Relaxed structures: Im-3m Na(110) on Pnma TiSi(210)

12 cells of Na(110) on 3 of TiSi(210), with [1-15] along [1-21]; the film is strained by +2.3% and −4.0% in the plane and +0.9% along its normal. The learned potential PET-MAD placed the film on the substrate, for up to three pairs of terminations. DFT then relaxed up to 6 Å on each side of the interface, with the rest of the substrate held and the rest of the film rigid, and the same atoms of each slab alone.

The interface (Na48Si60Ti60), relaxed in r2SCAN+rVV10:
168
Lattice="4.9881 9.7399 0 -9.9762 9.7399 0 0 0 35.84" pbc="T T F"
Si 0.737 1.668 6.934
Si -3.233 6.538 6.933
Si 1.755 6.538 6.933
Si -4.251 11.408 6.934
Si 0.737 11.408 6.934
Si -3.233 16.278 6.933
Ti -3.108 4.033 7.373
Ti 1.88 4.033 7.373
Ti -4.375 8.901 7.371
Ti 0.613 8.901 7.371
Ti -3.108 13.773 7.373
Ti -4.375 18.641 7.371
Si -0.665 3.433 7.647
Si -6.817 8.303 7.645
Si -1.829 8.303 7.645
Si 3.159 8.303 7.645
Si -5.653 13.173 7.647
Si -0.665 13.173 7.647
Ti -5.636 6.01 7.792
Ti -0.648 6.01 7.792
Ti -6.835 10.879 7.79
Ti -1.847 10.879 7.79
Ti 3.141 10.879 7.79
Ti -5.636 15.75 7.792
Si -4.328 4.338 9.517
Si 0.66 4.338 9.517
Si -8.144 9.208 9.515
Si -3.156 9.208 9.515
Si 1.832 9.208 9.515
Si -4.328 14.078 9.517
Ti 0.654 1.777 9.602
Ti -3.149 6.647 9.602
Ti 1.839 6.647 9.602
Ti -4.334 11.517 9.602
Ti 0.654 11.517 9.602
Ti -3.149 16.387 9.602
Ti -1.879 3.752 10.113
Ti -5.604 8.623 10.113
Ti -0.616 8.623 10.113
Ti 4.372 8.623 10.113
Ti -6.868 13.492 10.113
Ti -1.879 13.492 10.113
Si -5.738 6.073 10.293
Si -0.75 6.073 10.293
Si -6.733 10.943 10.293
Si -1.745 10.943 10.293
Si 3.243 10.943 10.293
Si -5.738 15.813 10.293
Si -4.266 6.991 11.908
Si 0.722 6.991 11.908
Si -8.204 11.861 11.908
Si -3.216 11.861 11.908
Si 1.772 11.861 11.908
Si -4.266 16.731 11.908
Ti -4.349 4.425 12.054
Ti 0.639 4.425 12.054
Ti -8.121 9.295 12.054
Ti -3.133 9.295 12.054
Ti 1.855 9.295 12.054
Ti -4.349 14.165 12.054
Ti -0.639 1.549 12.546
Ti -1.855 6.419 12.546
Ti 3.133 6.419 12.546
Ti -5.627 11.289 12.546
Ti -0.639 11.289 12.546
Ti -1.855 16.159 12.546
Si -1.77 3.853 12.7
Si -5.715 8.722 12.699
Si -0.725 8.722 12.69
Si 4.263 8.722 12.693
Si -6.757 13.593 12.7
Si -1.772 13.593 12.699
Si -3.231 4.812 14.306
Si 1.76 4.815 14.304
Si -9.238 9.684 14.292
Si -4.252 9.679 14.303
Si 0.738 9.684 14.291
Si -3.235 14.549 14.313
Ti -4.373 7.124 14.5
Ti 0.619 7.127 14.495
Ti -8.098 11.997 14.501
Ti -3.113 11.993 14.506
Ti 1.875 11.998 14.505
Ti -4.37 16.869 14.507
Ti -0.643 4.256 15.008
Ti -6.84 9.121 15.009
Ti -1.846 9.123 14.985
Ti 3.143 9.128 14.995
Ti -5.635 13.989 15.011
Ti -0.647 13.993 14.999
Si -0.661 1.687 15.083
Si -1.825 6.551 15.092
Si 3.169 6.553 15.102
Si -5.648 11.42 15.094
Si -0.659 11.426 15.085
Si -1.84 16.291 15.1
Ti -3.174 4.931 16.81
Ti 1.805 4.948 16.805
Ti -9.294 9.812 16.778
Ti -4.309 9.796 16.809
Ti 0.682 9.804 16.784
Ti -3.196 14.672 16.828
Si 0.647 2.63 16.947
Si -3.138 7.489 16.928
Si 1.841 7.512 16.902
Si -4.337 12.348 16.98
Si 0.644 12.361 16.976
Si -3.157 17.233 16.969
Ti -1.911 2.03 17.181
Ti -5.566 6.885 17.199
Ti -0.588 6.888 17.219
Ti -6.907 11.739 17.193
Ti -1.894 11.736 17.193
Ti -5.6 16.625 17.263
Si -0.798 4.376 17.711
Si -6.688 9.237 17.717
Si -1.698 9.245 17.658
Si 3.29 9.279 17.689
Si -5.806 14.093 17.695
Si -0.825 14.124 17.671
Na 1.616 3.689 19.779
Na -3.654 8.311 19.804
Na -9.184 9.172 19.81
Na -0.02 10.51 19.838
Na 1.99 7.625 19.852
Na -2.789 12.973 19.917
Na -2.033 16.39 19.902
Na -4.023 4.303 19.965
Na -5.6 11.088 19.957
Na -1.41 1.933 20.193
Na -1.105 5.982 20.255
Na -5.325 15.201 20.362
Na -2.995 10.613 22.846
Na -6.298 8.909 22.892
Na -8.767 11.366 22.929
Na 1.915 5.693 23.009
Na -3.857 6.463 22.985
Na -0.541 8.188 22.965
Na 2.768 9.696 22.98
Na 0.329 12.199 23.029
Na -1.35 4.01 23.128
Na -5.522 12.982 23.085
Na -2.209 14.624 23.061
Na -4.641 17.14 23.073
Na -1.773 2.044 25.976
Na 1.552 3.667 25.976
Na -4.268 4.479 25.976
Na -0.942 6.102 25.976
Na -6.762 6.914 25.976
Na 2.383 7.726 25.976
Na -3.436 8.537 25.976
Na -9.256 9.349 25.976
Na -0.111 10.161 25.976
Na -5.93 10.972 25.976
Na -2.605 12.595 25.976
Na -5.099 15.03 25.976
Na -1.358 4.077 28.957
Na 1.968 5.7 28.957
Na -3.852 6.512 28.957
Na -0.526 8.135 28.957
Na -6.346 8.947 28.957
Na 2.799 9.759 28.957
Na -3.02 10.57 28.957
Na -8.84 11.382 28.957
Na 0.305 12.194 28.957
Na -5.514 13.005 28.957
Na -2.189 14.629 28.957
Na -4.683 17.064 28.957

The strained slab of Im-3m Na(110) alone (Na48), relaxed in r2SCAN+rVV10:
48
Lattice="4.9881 9.7399 0 -9.9762 9.7399 0 0 0 22.4" pbc="T T F"
Na -1.773 2.08 6.775
Na 1.542 3.712 6.799
Na -4.277 4.505 6.8
Na -0.959 6.143 6.768
Na -6.768 6.953 6.786
Na 2.373 7.756 6.794
Na -3.445 8.586 6.785
Na -9.277 9.381 6.787
Na -0.102 10.199 6.771
Na -5.939 11.008 6.786
Na -2.607 12.629 6.804
Na -5.098 15.069 6.78
Na -1.376 4.116 9.7
Na 1.965 5.731 9.714
Na -3.874 6.556 9.702
Na -0.532 8.163 9.691
Na -6.367 8.985 9.704
Na 2.79 9.801 9.696
Na -3.036 10.596 9.71
Na -8.859 11.404 9.7
Na 0.281 12.212 9.701
Na -5.529 13.04 9.7
Na -2.198 14.668 9.707
Na -4.7 17.088 9.705
Na -1.774 2.072 12.651
Na 1.551 3.695 12.651
Na -4.269 4.507 12.651
Na -0.943 6.13 12.651
Na -6.763 6.942 12.651
Na 2.382 7.753 12.651
Na -3.437 8.565 12.651
Na -9.257 9.377 12.651
Na -0.112 10.188 12.651
Na -5.931 11 12.651
Na -2.606 12.623 12.651
Na -5.1 15.058 12.651
Na -1.359 4.105 15.632
Na 1.967 5.728 15.632
Na -3.853 6.54 15.632
Na -0.527 8.163 15.632
Na -6.347 8.975 15.632
Na 2.798 9.787 15.632
Na -3.021 10.598 15.632
Na -8.841 11.41 15.632
Na 0.304 12.222 15.632
Na -5.515 13.033 15.632
Na -2.19 14.657 15.632
Na -4.684 17.092 15.632
